Relaxed surfaces of Ca3Ga3TaGe2O14 (P321)

Miller indices refer to the conventional cell with roughly a = 8.2 Å, c = 5.0 Å. A slab's termination, or an adsorbate's site, needn't be the most stable one. Unless it was free, the lattice is the bulk crystal's, which may come from another functional.

A (10-10) slab (6 Ca, 6 Ga, 4 Ge, 28 O and 2 Ta atoms), relaxed in r2SCAN:
46
Lattice="5.0295 0 0 0 8.1745 0 0 0 29.6601" pbc="T T F"
O 2.093 7 7.646
Ca 0.188 6.289 8.517
O 1.868 1.589 8.687
Ge 2.527 8.143 8.838
O 4.174 8.102 9.344
O 1.239 4.356 9.654
Ga 2.278 2.835 9.88
O 3.886 5.417 10.317
O 1.604 7.477 10.316
O 3.961 2.657 10.607
Ta 5.018 4.181 11.191
Ca 5.014 0.612 11.346
Ga 2.525 6.234 11.277
O 1.393 2.585 11.641
O 1.271 5.294 12.255
O 3.578 7.193 12.48
O 3.948 4.248 12.848
Ga 2.553 3.07 13.019
O 3.534 1.562 13.537
O 1.046 8.164 13.693
Ge 2.76 8.155 13.714
Ca 0.009 5.822 14.219
O 1.497 3.398 14.496
O 3.532 7.486 15.164
Ca 5.021 1.735 15.441
Ge 2.27 4.068 15.946
O 3.983 4.077 15.967
O 1.496 5.65 16.123
Ga 2.477 7.157 16.641
O 1.082 0.161 16.812
O 1.451 3.106 17.18
O 3.759 1.206 17.405
O 3.637 6.673 18.019
Ca 0.015 4.699 18.314
Ga 2.504 2.147 18.384
Ta 0.011 0.094 18.469
O 1.068 6.744 19.053
O 1.144 1.33 19.343
O 3.425 3.39 19.344
Ga 2.752 6.922 19.78
O 3.791 0.269 20.006
O 0.856 4.014 20.316
Ge 2.502 4.056 20.822
O 3.161 5.677 20.973
Ca 4.841 2.202 21.143
O 2.936 2.912 22.014

A (11-21) slab (12 Ca, 12 Ga, 8 Ge, 56 O and 4 Ta atoms), relaxed in r2SCAN with the first 39 atoms held:
92
Lattice="9.5978 0 0 -0.8455 9.5605 0 0 0 27.624" pbc="T T F"
O 5.911 4.971 11.502
O 0.696 5.646 11.544
Ge 0.358 7.381 11.489
O 8.198 7.418 11.678
Ge 7.548 1.256 11.764
O 2.21 3.254 11.947
Ca 8.208 4.544 11.875
Ca 3.803 8.576 11.875
O 3.594 6.252 12.264
Ga 4.82 2.656 12.416
Ga 2.221 5.035 12.416
O 1.257 8.363 12.571
Ca 1.167 1.275 12.716
O 6.609 2.334 12.804
O 8.559 0.403 12.937
O 4.031 1.056 12.94
O 5.683 7.693 13.008
Ta 5.271 5.758 13.212
Ga 7.455 8.144 13.22
O 4.431 4 13.613
O 7.162 5.498 13.77
O 9.285 3.153 13.854
O 1.743 5.252 14.2
Ge 3.839 0.699 14.661
O 8.547 7.85 14.673
O 3.332 8.525 14.716
O 2.082 0.736 14.85
Ge 0.586 4.135 14.935
Ca 7.284 1.894 15.047
Ca 1.245 7.423 15.047
O 4.846 6.133 15.119
O 6.23 9.131 15.436
Ga 7.455 5.535 15.588
Ga 4.857 7.914 15.588
O 4.738 1.681 15.743
Ca 3.803 4.154 15.888
O -0.353 5.213 15.976
O 1.597 3.282 16.109
O 6.667 3.935 16.112
O 2.85 6.891 7.755
O 5.264 8.912 7.943
O 7.838 2.534 8.193
O 3.08 1.618 8.543
Ge 4.002 7.857 8.546
Ge 7.373 4.145 8.55
O 5.673 4.189 8.577
O 0.186 0.263 8.746
Ca 1.288 5.701 8.832
Ca 5.379 1.288 8.857
O 0.965 3.369 9.124
O 8.309 5.448 9.055
Ga 9.378 1.968 9.17
Ca 7.102 8.243 9.331
Ga 1.217 9.48 9.304
O 5.097 6.971 9.698
O 3.075 8.957 9.669
O 3.11 4.702 9.823
O 0.614 7.721 9.782
Ta 2.642 2.769 9.989
Ga 4.854 5.185 9.964
O 4.562 2.561 10.624
O 6.677 0.215 10.71
O 1.791 1.125 10.69
O 8.599 2.378 10.896
Ga 1.313 1.478 16.323
O 9.111 1.063 16.396
Ta 7.901 8.537 16.41
O 7.075 6.848 16.816
O 0.16 8.374 17.002
O 4.422 8.181 17.386
O 2.713 5.674 17.609
O 2.457 1.309 17.732
Ge 6.473 3.6 17.85
O 6.805 1.873 18.019
O 4.704 3.557 18.044
Ca 4.686 0.864 18.085
Ga 8.507 1.226 18.331
O 7.35 8.985 18.3
Ca 0.206 4.756 18.448
Ge 3.439 7.12 18.365
O 0.062 2.477 18.834
O 7.412 4.63 18.813
Ga 0.481 8.205 18.941
Ga 3.576 4.592 19.057
O 2.336 8.231 19.059
Ca 6.99 6.8 19.159
O -0.393 6.712 19.343
Ta 1.97 1.765 19.493
O 4.488 6.177 19.478
O 2.112 3.781 19.694
O 0.977 0.195 19.898
O 3.663 1.489 20.052

A (01-11) slab (9 Ca, 9 Ga, 6 Ge, 42 O and 3 Ta atoms), relaxed in r2SCAN with the first 28 atoms held:
69
Lattice="8.1745 0 0 -4.0872 8.684 0 0 0 27.3659" pbc="T T F"
O -2.504 6.791 11.328
Ca 1.724 0.479 11.502
O 3.21 2.945 11.61
O 0.252 2.324 11.656
Ga 2.034 4.369 11.823
O 3.21 5.794 12.035
O 0.252 6.415 11.99
Ca 1.724 8.26 12.144
O 5.67 1.948 12.318
Ga -1.017 2.933 12.843
Ge 4.087 2.32 13.012
O 3.382 0.709 13.198
O -1.486 4.672 13.228
O 4.087 8.339 13.335
O 1.234 4.316 13.48
Ta 0 5.826 13.873
Ca 4.727 5.826 13.873
O 1.234 7.335 14.265
O 4.087 3.313 14.41
O -0.706 2.258 14.547
O -1.486 6.98 14.518
Ge 0 0.648 14.733
Ga 3.07 0.034 14.903
O 1.583 1.019 15.428
Ca 1.724 3.392 15.602
O 3.21 5.858 15.71
O 0.252 5.237 15.756
Ga 2.034 7.282 15.923
O 2.916 0.213 7.437
O 3.487 3.15 7.926
O 0.756 3.171 7.89
O 1.557 7.62 7.908
Ga 2.281 1.86 7.98
Ca 2.199 5.013 8.105
Ge -0.134 7.99 8.483
O -0.762 6.462 8.963
Ga 6.361 0.115 9.128
O 6.725 1.861 9.053
O 4.057 5.392 9.322
O 1.417 1.411 9.581
Ta 0.096 2.891 9.663
Ca 4.814 3.142 9.65
O 4.575 0.242 9.927
O 1.258 4.469 10.177
O -1.374 4.094 10.39
O 3.327 8.047 10.446
Ge 4.089 6.453 10.633
Ga -0.969 5.852 10.661
O 7.274 0.053 16.147
O 4.276 0.586 16.188
Ca 5.682 2.406 16.171
O 5.653 4.758 16.793
Ga -0.934 5.758 17.061
Ge 4.03 5.328 17.187
O 3.01 3.879 17.482
O 1.233 7.217 17.532
O -1.451 7.425 17.564
O 0.042 2.345 17.682
Ca -3.375 8.634 17.803
Ta 0.007 8.67 18.2
O 4.862 1.874 18.461
O 3.889 6.479 18.468
O 2.42 0.998 18.749
O -0.167 5.073 18.719
Ga 3.236 2.623 18.836
Ge 0.528 3.516 18.77
Ca 1.804 6.301 19.447
O 0.583 8.054 19.83
O 1.884 3.587 19.861

A (02-21) slab (12 Ca, 12 Ga, 8 Ge, 56 O and 4 Ta atoms), relaxed in r2SCAN with the first 42 atoms held:
92
Lattice="8.1745 0 0 -4.0872 12.3004 0 0 0 28.0762" pbc="T T F"
O 1.234 5.667 11.616
O 1.583 12.239 11.576
Ga 7.157 1.043 11.742
Ta 0 4.113 11.749
Ca 4.727 4.113 11.749
Ga -1.017 7.183 11.756
O 1.234 2.559 11.882
O -2.504 8.287 11.922
O -1.486 5.416 11.972
Ge 4.087 0.521 12.106
Ca 1.724 9.944 12.202
O 0.252 8.153 12.672
O -0.706 11.365 12.819
O 3.21 7.584 12.922
O 4.087 1.923 13.094
Ga 2.034 6.17 13.196
O 4.087 10.416 13.299
O 3.21 4.755 13.471
O 7.469 0.975 13.574
O 0.252 4.186 13.721
Ca 1.724 2.395 14.191
Ge 4.087 11.818 14.286
O -1.486 6.923 14.42
O 5.67 4.052 14.47
O 1.234 9.78 14.511
Ga -1.017 5.156 14.637
Ta 0 8.226 14.644
Ca 4.727 8.226 14.644
Ga -1.017 11.296 14.651
O 1.583 0.1 14.817
O 1.234 6.672 14.777
O -1.486 9.529 14.867
Ge 4.087 4.634 15.001
Ca 5.811 1.757 15.097
O 0.252 12.266 15.567
O 3.382 3.177 15.713
O 3.21 11.697 15.817
O 4.087 6.036 15.988
Ga 2.034 10.283 16.091
O 0 2.228 16.194
O 3.21 8.868 16.365
O -0.706 5.088 16.469
O 3.284 4.851 7.652
O -1.685 8.088 7.714
O 4.219 1.842 7.876
Ca 4.853 6.6 8.083
O 2.85 7.6 8.223
O 3.484 10.769 8.192
Ge 4.034 3.467 8.327
Ca -0.286 12.084 8.624
O 1.589 1.054 8.671
O 5.661 4.198 8.731
O 6.954 1.324 8.754
Ga 2.532 9.234 8.778
O 0.767 9.851 8.751
Ge -0.814 8.897 8.936
Ta 0.059 0.014 8.951
Ga 6.945 3.091 9.235
Ca 1.932 5.827 9.284
O -1.7 10.365 9.479
O 0.327 3.921 9.742
O 3.272 3.474 10.009
O -0.349 7.589 10.067
Ga 2.104 2.11 10.259
O 4.11 6.269 10.476
O 3.253 9.165 10.624
O 3.137 0.625 10.655
O -3.951 12.241 10.818
O 6.665 2.757 11.224
Ge 4.05 7.745 11.361
Ca -2.478 10.531 11.555
O 0.206 8.177 16.593
Ca 1.969 6.666 17.038
O 5.483 1.52 17.129
Ge -0.05 3.615 17.247
Ga -0.899 9.484 17.312
Ca 0.645 0.079 17.505
O 0.903 10.578 17.545
O -1.515 11.171 17.473
Ga 2.994 3.156 17.569
O -2.348 8.352 17.591
Ta 4.184 0.142 17.656
O 2.631 1.37 17.738
O 1.549 4.291 17.675
Ca 5.343 5.983 17.939
Ge 4.117 8.895 17.982
O 4.441 3.852 18.455
O 3.999 10.49 18.524
O 3.572 7.334 18.561
Ga 5.614 2.429 18.735
O -0.929 3.275 18.747
O 4.84 0.81 19.336
